Relaxed structures: Pnma CaSnO3(010) on Pnma CaTiO3(010)

1 cell of CaSnO3(010) on 1 of CaTiO3(010), with [001] along [001]; the film is strained by −2.7% and −4.2% in the plane and +3.0% along its normal. The learned potential PET-MAD placed the film on the substrate, for up to three pairs of terminations. DFT then relaxed up to 6 Å on each side of the interface, with the rest of the substrate held and the rest of the film rigid, and the same atoms of each slab alone.

The interface (20 Ca, 60 O, 10 Sn and 10 Ti atoms), relaxed in r2SCAN+rVV10:
100
Lattice="5.3625 0 0 0 5.4441 0 0 0 51.2" pbc="T T F"
O 3.027 2.587 6.756
O 5.021 5.307 6.756
Ca 2.774 0.259 6.966
Ca 5.277 2.984 6.966
O 1.096 1.595 8.373
O 1.587 4.319 8.373
Ti 0.003 0.055 8.608
Ti 2.682 2.776 8.607
O 3.775 1.091 8.921
O 4.27 3.814 8.92
O 0.396 0.098 10.568
Ca 5.337 2.506 10.593
O 2.286 2.821 10.568
Ca 2.708 5.226 10.594
O 3.803 1.143 12.151
O 4.24 3.865 12.151
Ti 0 0 12.455
Ti 2.681 2.722 12.455
O 1.122 1.579 12.759
O 1.559 4.302 12.759
Ca 2.637 0.225 14.36
O 3.089 2.623 14.36
Ca 0.044 2.947 14.36
O 4.954 5.345 14.36
O 1.122 1.579 15.961
O 1.559 4.302 15.961
Ti 0 0 16.265
Ti 2.681 2.722 16.265
O 3.803 1.143 16.569
O 4.24 3.865 16.569
O 0.408 0.099 18.17
Ca 5.319 2.497 18.17
O 2.273 2.821 18.17
Ca 2.725 5.219 18.17
O 3.802 1.14 19.766
O 4.239 3.862 19.766
Ti 0.004 0.003 20.071
Ti 2.685 2.723 20.07
O 1.122 1.576 20.37
O 1.556 4.298 20.37
Ca 2.648 0.216 21.952
O 3.089 2.623 21.97
Ca 0.034 2.939 21.951
O 4.954 5.344 21.97
O 1.12 1.59 23.548
O 1.559 4.312 23.549
Ti 2.658 2.671 23.879
Ti 0.02 5.393 23.878
O 3.802 1.157 24.17
O 4.239 3.879 24.171
Ca 5.298 2.453 25.702
Ca 2.743 5.175 25.703
O 0.467 0.131 25.767
O 2.212 2.853 25.767
O 3.691 1.032 27.342
O 4.352 3.752 27.343
Sn 2.692 2.713 27.797
Sn 5.35 5.435 27.797
O 1.028 1.651 28.223
O 1.652 4.374 28.221
Ca 2.598 0.272 29.805
O 3.209 2.533 29.814
Ca 0.08 2.994 29.805
O 4.832 5.255 29.813
O 1.024 1.65 31.394
O 1.652 4.371 31.392
Sn 2.68 2.708 31.831
Sn 5.36 5.43 31.831
O 3.704 1.043 32.268
O 4.335 3.766 32.271
O 0.518 0.158 33.862
Ca 5.286 2.43 33.862
O 2.16 2.881 33.862
Ca 2.754 5.153 33.862
O 3.707 1.044 35.452
O 4.337 3.764 35.454
Sn 2.68 2.707 35.893
Sn 5.361 5.429 35.893
O 1.025 1.649 36.334
O 1.655 4.372 36.33
Ca 2.603 0.263 37.924
O 3.2 2.536 37.925
Ca 0.076 2.985 37.925
O 4.841 5.256 37.924
O 1.024 1.65 39.518
O 1.652 4.371 39.516
Sn 2.678 2.708 39.951
Sn 5.362 5.43 39.951
O 3.707 1.044 40.411
O 4.332 3.767 40.413
O 0.542 0.155 41.966
Ca 5.247 2.43 42.037
O 2.136 2.876 41.967
Ca 2.793 5.151 42.037
O 3.782 1.111 43.596
O 4.261 3.832 43.597
Sn 2.583 2.678 43.963
Sn 0.097 5.4 43.961
O 0.92 1.709 44.448
O 1.759 4.432 44.446

The strained slab of Pnma CaSnO3(010) alone (10 Ca, 30 O and 10 Sn atoms), relaxed in r2SCAN+rVV10:
50
Lattice="5.3625 0 0 0 5.4441 0 0 0 32" pbc="T T F"
O 0.385 0.151 6.658
O 2.291 2.873 6.658
Ca 0.103 2.412 6.797
Ca 2.573 5.134 6.797
O 3.637 0.969 8.316
O 4.402 3.691 8.316
Sn 2.697 2.696 8.677
Sn 5.342 5.418 8.677
O 0.984 1.682 9.072
O 1.692 4.405 9.072
Ca 2.61 0.265 10.705
O 3.186 2.531 10.709
Ca 0.066 2.987 10.704
O 4.852 5.253 10.709
O 1.023 1.646 12.291
O 1.651 4.367 12.29
Sn 2.679 2.704 12.729
Sn 5.359 5.426 12.729
O 3.702 1.038 13.166
O 4.333 3.761 13.169
O 0.516 0.153 14.76
Ca 5.285 2.426 14.76
O 2.158 2.876 14.76
Ca 2.753 5.148 14.76
O 3.705 1.039 16.35
O 4.335 3.76 16.352
Sn 2.679 2.703 16.791
Sn 5.359 5.425 16.791
O 1.024 1.644 17.232
O 1.654 4.368 17.228
Ca 2.601 0.258 18.822
O 3.198 2.531 18.823
Ca 0.075 2.981 18.823
O 4.839 5.251 18.822
O 1.023 1.646 20.416
O 1.651 4.367 20.414
Sn 2.677 2.703 20.849
Sn 5.36 5.425 20.849
O 3.706 1.04 21.308
O 4.33 3.763 21.311
O 0.541 0.151 22.864
Ca 5.246 2.425 22.935
O 2.135 2.872 22.865
Ca 2.792 5.146 22.935
O 3.78 1.107 24.494
O 4.26 3.828 24.495
Sn 2.582 2.673 24.861
Sn 0.095 5.396 24.859
O 0.918 1.704 25.346
O 1.758 4.428 25.344

The interface (20 Ca, 60 O, 10 Sn and 10 Ti atoms), relaxed in r2SCAN+rVV10:
100
Lattice="5.3625 0 0 0 5.4441 0 0 0 51.2" pbc="T T F"
O 3.849 1.16 6.8
O 4.197 3.883 6.797
Ti 5.262 0.09 7.156
Ti 2.783 2.813 7.156
O 1.206 1.425 7.321
O 1.479 4.148 7.323
Ca 2.592 0.178 8.825
Ca 0.092 2.899 8.825
O 3.115 2.633 8.961
O 4.931 5.353 8.961
O 1.131 1.59 10.537
O 1.552 4.312 10.538
Ti 2.668 2.653 10.877
Ti 0.013 5.375 10.878
O 3.813 1.172 11.18
O 4.233 3.894 11.181
O 0.408 0.099 12.747
Ca 5.319 2.497 12.747
O 2.273 2.821 12.747
Ca 2.725 5.219 12.747
O 3.803 1.143 14.348
O 4.24 3.865 14.348
Ti 0 0 14.652
Ti 2.681 2.722 14.652
O 1.122 1.579 14.956
O 1.559 4.302 14.956
Ca 2.637 0.225 16.557
O 3.089 2.623 16.557
Ca 0.044 2.947 16.557
O 4.954 5.345 16.557
O 1.122 1.579 18.158
O 1.559 4.302 18.158
Ti 0 0 18.462
Ti 2.681 2.722 18.462
O 3.803 1.143 18.766
O 4.24 3.865 18.766
Ca 5.327 2.503 20.344
Ca 2.715 5.225 20.342
O 0.409 0.097 20.36
O 2.272 2.82 20.36
O 3.802 1.129 21.939
O 4.241 3.852 21.94
Ti 5.337 0.048 22.268
Ti 2.698 2.771 22.27
O 1.122 1.563 22.561
O 1.558 4.284 22.561
Ca 2.617 0.267 24.092
Ca 0.061 2.989 24.093
O 3.148 2.588 24.157
O 4.893 5.311 24.157
O 1.009 1.689 25.733
O 1.67 4.41 25.733
Sn 0.011 0.007 26.188
Sn 2.669 2.729 26.188
O 3.709 1.069 26.612
O 4.333 3.79 26.61
O 0.529 0.186 28.204
Ca 5.279 2.447 28.193
O 2.15 2.909 28.204
Ca 2.762 5.169 28.194
O 3.705 1.067 29.782
O 4.337 3.789 29.781
Sn 5.362 0.011 30.222
Sn 2.68 2.733 30.222
O 1.024 1.675 30.663
O 1.655 4.399 30.662
Ca 2.603 0.293 32.243
O 3.2 2.566 32.243
Ca 0.077 3.015 32.243
O 4.841 5.286 32.243
O 1.025 1.68 33.837
O 1.653 4.401 33.835
Sn 5.361 0.016 34.274
Sn 2.681 2.738 34.274
O 3.705 1.073 34.711
O 4.335 3.796 34.714
O 0.518 0.188 36.305
Ca 5.287 2.46 36.305
O 2.16 2.911 36.305
Ca 2.755 5.183 36.305
O 3.707 1.074 37.895
O 4.338 3.794 37.897
Sn 5.361 0.015 38.337
Sn 2.681 2.737 38.336
O 1.026 1.679 38.777
O 1.656 4.402 38.773
Ca 2.615 0.297 40.36
O 3.189 2.568 40.358
Ca 0.065 3.02 40.361
O 4.853 5.29 40.357
O 0.982 1.723 41.996
O 1.699 4.446 41.996
Sn 5.344 0.01 42.387
Sn 2.698 2.733 42.386
O 3.636 1.001 42.748
O 4.407 3.723 42.747
Ca 0.107 2.452 44.279
Ca 2.576 5.173 44.28
O 0.379 0.178 44.41
O 2.301 2.901 44.411

The strained slab of Pnma CaSnO3(010) alone (10 Ca, 30 O and 10 Sn atoms), relaxed in r2SCAN+rVV10:
50
Lattice="5.3625 0 0 0 5.4441 0 0 0 32" pbc="T T F"
O 0.928 1.728 6.668
O 1.751 4.449 6.668
Sn 2.58 2.703 7.152
Sn 0.099 5.425 7.152
O 3.792 1.146 7.508
O 4.25 3.868 7.508
O 0.548 0.183 9.143
Ca 5.239 2.455 9.063
O 2.131 2.905 9.143
Ca 2.802 5.177 9.064
O 3.716 1.079 10.682
O 4.325 3.801 10.681
Sn 0.001 0.013 11.156
Sn 2.678 2.735 11.156
O 1.035 1.665 11.611
O 1.643 4.387 11.611
Ca 2.603 0.291 13.175
O 3.2 2.564 13.176
Ca 0.076 3.014 13.176
O 4.841 5.284 13.175
O 1.024 1.679 14.769
O 1.652 4.399 14.767
Sn 5.36 0.014 15.207
Sn 2.68 2.737 15.207
O 3.704 1.071 15.643
O 4.335 3.794 15.647
O 0.518 0.186 17.237
Ca 5.286 2.459 17.238
O 2.16 2.909 17.238
Ca 2.754 5.181 17.238
O 3.707 1.072 18.828
O 4.337 3.793 18.83
Sn 5.361 0.014 19.269
Sn 2.68 2.736 19.269
O 1.025 1.677 19.71
O 1.655 4.401 19.706
Ca 2.614 0.296 21.293
O 3.189 2.567 21.29
Ca 0.064 3.018 21.294
O 4.853 5.288 21.29
O 0.981 1.721 22.929
O 1.698 4.444 22.928
Sn 5.343 0.008 23.319
Sn 2.698 2.731 23.319
O 3.635 0.999 23.68
O 4.406 3.721 23.68
Ca 0.106 2.45 25.212
Ca 2.576 5.172 25.213
O 0.379 0.176 25.343
O 2.3 2.899 25.343

The interface (20 Ca, 60 O, 10 Sn and 10 Ti atoms), relaxed in r2SCAN+rVV10:
100
Lattice="5.3625 0 0 0 5.4441 0 0 0 51.2" pbc="T T F"
O 3.027 2.587 6.813
O 5.021 5.307 6.813
Ca 2.774 0.259 7.022
Ca 5.277 2.984 7.023
O 1.096 1.595 8.429
O 1.587 4.319 8.429
Ti 0.003 0.055 8.665
Ti 2.682 2.776 8.664
O 3.775 1.091 8.978
O 4.27 3.814 8.976
O 0.396 0.098 10.624
Ca 5.337 2.506 10.65
O 2.286 2.821 10.625
Ca 2.708 5.226 10.65
O 3.803 1.143 12.207
O 4.24 3.865 12.207
Ti 0 0 12.511
Ti 2.681 2.722 12.511
O 1.122 1.579 12.815
O 1.559 4.302 12.815
Ca 2.637 0.225 14.416
O 3.089 2.623 14.416
Ca 0.044 2.947 14.416
O 4.954 5.345 14.416
O 1.122 1.579 16.017
O 1.559 4.302 16.017
Ti 0 0 16.321
Ti 2.681 2.722 16.321
O 3.803 1.143 16.625
O 4.24 3.865 16.625
O 0.408 0.099 18.226
Ca 5.319 2.497 18.226
O 2.273 2.821 18.226
Ca 2.725 5.219 18.226
O 3.806 1.131 19.814
O 4.237 3.853 19.814
Ti 5.354 0.04 20.127
Ti 2.691 2.762 20.127
O 1.119 1.565 20.428
O 1.561 4.288 20.428
Ca 2.628 0.278 22.008
O 3.137 2.589 22.034
Ca 0.053 3 22.008
O 4.906 5.311 22.034
O 1.097 1.513 23.44
O 1.584 4.235 23.441
Ti 0.006 0.165 23.886
Ti 2.674 2.887 23.887
O 3.648 0.944 24.275
O 4.395 3.666 24.275
O 1.837 2.621 25.696
O 0.844 5.342 25.696
Sn 2.701 0.752 26.177
Sn 5.342 3.474 26.177
O 4.271 1.933 26.788
O 3.771 4.655 26.788
Ca 5.262 0.493 28.213
O 2.108 0.977 28.165
Ca 2.781 3.215 28.214
O 0.572 3.699 28.165
O 4.334 1.848 29.793
O 3.709 4.57 29.794
Sn 2.675 0.789 30.203
Sn 0.006 3.511 30.202
O 1.657 2.456 30.639
O 1.024 5.178 30.64
O 3.201 0.626 32.226
Ca 0.077 1.075 32.227
O 4.842 3.346 32.226
Ca 2.604 3.797 32.226
O 1.653 2.461 33.818
O 1.025 5.184 33.82
Sn 2.681 0.798 34.258
Sn 5.362 3.52 34.257
O 4.336 1.855 34.697
O 3.705 4.576 34.694
Ca 5.288 0.52 36.288
O 2.161 0.971 36.288
Ca 2.755 3.242 36.288
O 0.519 3.692 36.288
O 4.338 1.854 37.88
O 3.708 4.577 37.878
Sn 2.682 0.797 38.319
Sn 5.362 3.519 38.32
O 1.657 2.462 38.756
O 1.027 5.183 38.76
O 3.19 0.628 40.341
Ca 0.066 1.08 40.344
O 4.854 3.349 40.34
Ca 2.616 3.801 40.344
O 1.7 2.505 41.979
O 0.982 5.227 41.979
Sn 2.699 0.792 42.369
Sn 5.345 3.514 42.37
O 4.408 1.782 42.731
O 3.637 4.505 42.731
Ca 0.107 0.511 44.262
Ca 2.577 3.233 44.264
O 2.301 0.96 44.394
O 0.38 3.682 44.394
